Relaxed structures from a DFT study of a free-standing 1.91 nm diameter [001] nanowire of CuAl2 (I4/mcm); 96 atoms per repeat

They can include metastable forms, forms that only their symmetry keeps from distorting, and reference structures, such as a clean host or a free molecule. Many lattices were held, and may come from another functional.

A wire (64 Al and 32 Cu atoms), relaxed in PBEsol:
96
Lattice="4.7938 0 0 0 29 0 0 -14.5 25.1147" pbc="T F F"
Al 2.397 5.854 4.056
Al 2.397 8.646 4.056
Al 0 4.349 4.151
Al 0 10.151 4.151
Al 0 7.25 5.241
Al 2.397 3.091 5.33
Al 2.397 11.409 5.33
Cu 1.206 5.225 6.227
Cu 3.588 5.225 6.227
Cu 1.205 9.275 6.227
Cu 3.588 9.275 6.227
Cu 1.199 1.126 6.439
Cu 3.595 1.126 6.439
Cu 1.199 13.374 6.438
Cu 3.595 13.374 6.438
Al 0 3.19 6.945
Al 0 11.309 6.945
Al 2.397 7.25 7.042
Al 2.397 4.364 8.298
Al 0 5.926 8.339
Al 0 8.574 8.339
Al 2.397 10.136 8.298
Al 0 0.021 8.401
Al 0 14.479 8.401
Al 2.397 1.64 8.499
Al 2.397 12.861 8.499
Al 2.397 -1.156 9.657
Al 0 2.991 9.671
Al 2.397 7.25 9.711
Al 0 11.508 9.671
Al 2.397 15.656 9.657
Cu 1.198 5.128 10.435
Cu 3.595 5.128 10.435
Cu 1.198 9.372 10.435
Cu 3.595 9.372 10.435
Cu 1.191 0.922 10.533
Cu 3.602 0.922 10.533
Cu 1.192 13.579 10.533
Cu 3.602 13.579 10.533
Al 0 -1.251 11.162
Al 2.397 3.033 11.233
Al 0 7.25 11.22
Al 2.397 11.467 11.233
Al 0 15.751 11.162
Al 2.397 -0.066 12.557
Al 0 1.736 12.557
Al 0 4.404 12.557
Al 2.397 5.913 12.557
Al 2.397 8.587 12.557
Al 0 10.096 12.557
Al 0 12.764 12.557
Al 2.397 14.566 12.557
Al 2.397 3.033 13.881
Al 0 7.25 13.894
Al 2.397 11.467 13.881
Al 0 -1.251 13.953
Al 0 15.751 13.953
Cu 1.192 0.921 14.581
Cu 3.602 0.921 14.581
Cu 1.192 13.579 14.581
Cu 3.602 13.579 14.581
Cu 1.199 5.128 14.68
Cu 3.595 5.128 14.68
Cu 1.198 9.372 14.68
Cu 3.595 9.372 14.68
Al 0 2.992 15.444
Al 2.397 7.25 15.404
Al 0 11.508 15.444
Al 2.397 -1.156 15.458
Al 2.397 15.656 15.457
Al 2.397 1.639 16.616
Al 2.397 12.86 16.616
Al 0 0.021 16.714
Al 0 14.479 16.713
Al 2.397 4.364 16.817
Al 0 5.926 16.775
Al 0 8.574 16.775
Al 2.397 10.136 16.817
Al 2.397 7.25 18.073
Al 0 3.191 18.169
Al 0 11.309 18.17
Cu 1.199 1.126 18.676
Cu 3.595 1.126 18.676
Cu 1.199 13.374 18.676
Cu 3.595 13.374 18.676
Cu 1.205 5.225 18.888
Cu 3.589 5.225 18.888
Cu 1.206 9.275 18.888
Cu 3.588 9.275 18.888
Al 2.397 3.091 19.785
Al 2.397 11.409 19.785
Al 0 7.25 19.874
Al 0 4.349 20.964
Al 0 10.151 20.964
Al 2.397 5.854 21.059
Al 2.397 8.646 21.059

A wire (64 Al and 32 Cu atoms), relaxed in r2SCAN:
96
Lattice="4.7938 0 0 0 29 0 0 -14.5 25.1147" pbc="T F F"
Al 2.397 5.858 4.073
Al 2.397 8.642 4.073
Al 0 4.379 4.159
Al 0 10.121 4.158
Al 0 7.251 5.225
Al 2.397 3.12 5.306
Al 2.397 11.381 5.305
Cu 1.205 5.237 6.241
Cu 3.589 5.237 6.241
Cu 1.205 9.265 6.242
Cu 3.589 9.265 6.242
Cu 1.199 1.153 6.428
Cu 3.595 1.153 6.428
Cu 1.199 13.348 6.427
Cu 3.595 13.348 6.427
Al 0 3.206 6.929
Al 0 11.296 6.929
Al 2.397 7.251 7.055
Al 2.397 4.36 8.306
Al 2.397 10.141 8.307
Al 0 0.018 8.401
Al 0 5.919 8.354
Al 0 8.581 8.354
Al 0 14.481 8.401
Al 2.397 1.607 8.498
Al 2.397 12.894 8.497
Al 2.397 -1.157 9.681
Al 0 2.994 9.672
Al 2.397 7.25 9.728
Al 0 11.506 9.672
Al 2.397 15.657 9.681
Cu 1.199 5.125 10.437
Cu 3.595 5.125 10.437
Cu 1.199 9.375 10.437
Cu 3.595 9.375 10.437
Cu 1.192 0.925 10.536
Cu 3.602 0.925 10.536
Cu 1.192 13.575 10.536
Cu 3.602 13.575 10.536
Al 0 -1.24 11.163
Al 2.397 3.038 11.225
Al 0 7.25 11.219
Al 2.397 11.463 11.226
Al 0 15.74 11.163
Al 2.397 -0.083 12.557
Al 0 1.737 12.558
Al 0 4.413 12.557
Al 2.397 5.91 12.557
Al 2.397 8.59 12.557
Al 0 10.087 12.558
Al 0 12.764 12.557
Al 2.397 14.583 12.557
Al 2.397 3.037 13.889
Al 0 7.25 13.896
Al 2.397 11.462 13.889
Al 0 -1.24 13.952
Al 0 15.74 13.952
Cu 1.192 0.925 14.579
Cu 3.602 0.925 14.579
Cu 1.192 13.575 14.579
Cu 3.602 13.575 14.579
Cu 1.199 5.125 14.678
Cu 3.595 5.125 14.678
Cu 1.199 9.374 14.678
Cu 3.595 9.375 14.678
Al 2.397 -1.157 15.434
Al 0 2.994 15.443
Al 2.397 7.25 15.387
Al 0 11.506 15.443
Al 2.397 15.657 15.434
Al 2.397 1.606 16.617
Al 2.397 12.893 16.616
Al 0 0.019 16.714
Al 0 14.482 16.713
Al 2.397 4.359 16.808
Al 0 5.919 16.761
Al 0 8.581 16.761
Al 2.397 10.14 16.808
Al 2.397 7.249 18.06
Al 0 3.204 18.186
Al 0 11.294 18.186
Cu 1.199 1.152 18.688
Cu 3.595 1.152 18.688
Cu 1.199 13.347 18.687
Cu 3.595 13.347 18.687
Cu 1.205 5.235 18.873
Cu 3.589 5.235 18.873
Cu 1.205 9.263 18.873
Cu 3.589 9.263 18.873
Al 2.397 3.119 19.81
Al 2.397 11.38 19.809
Al 0 7.249 19.89
Al 0 4.379 20.957
Al 2.397 5.858 21.041
Al 2.397 8.642 21.042
Al 0 10.121 20.956
